Relaxed structures from a DFT study of AlCl3 adsorbed on a free monolayer of WSe2

They can include metastable forms and reference structures, such as a clean host or a free molecule. Learned potentials proposed many of the starting structures, and made any amorphous part.

A slab (AlCl3Se32W16), relaxed in r2SCAN+rVV10 with the first atom held:
52
Lattice="13.1999 0 0 -6.5999 11.4314 0 0 0 24" pbc="T T F"
Se 1.65 0.953 5
Se 4.956 0.948 4.989
Se 8.262 0.953 5
Se 11.556 0.952 5.045
Se 0.004 3.804 5
Se 3.305 3.809 4.985
Se 6.607 3.809 4.985
Se 9.908 3.804 5
Se -1.644 6.663 4.999
Se 1.653 6.669 4.989
Se 4.956 6.669 4.985
Se 8.259 6.669 4.988
Se -3.297 9.527 4.999
Se 0.01 9.527 4.999
Se 3.31 9.53 5
Se 6.602 9.53 5
W 4.956 4.762 6.648
W 0.028 1.917 6.684
W 3.309 1.905 6.652
W 6.603 1.905 6.652
W 9.884 1.917 6.684
W -1.644 4.759 6.668
W 1.658 4.764 6.652
W 8.254 4.764 6.652
W -3.295 7.619 6.66
W 0.007 7.619 6.66
W 3.305 7.617 6.652
W 6.607 7.617 6.652
W -4.947 10.479 6.667
W -1.644 10.479 6.66
W 1.659 10.479 6.668
W 4.956 10.452 6.684
Se 1.682 0.954 8.333
Se 4.956 0.955 8.321
Se 8.231 0.954 8.333
Se 11.556 0.951 8.327
Se 0.021 3.83 8.333
Se 3.31 3.812 8.316
Se 6.602 3.812 8.316
Se 9.891 3.83 8.333
Se -1.644 6.669 8.328
Se 1.659 6.666 8.321
Se 4.956 6.663 8.316
Se 8.253 6.666 8.321
Se -3.292 9.524 8.328
Se 0.004 9.524 8.328
Se 3.296 9.502 8.332
Se 6.617 9.502 8.332
Al 11.559 0.948 10.987
Cl -1.639 3.004 11.399
Cl -6.46 11.35 11.393
Cl 3.178 11.352 11.397
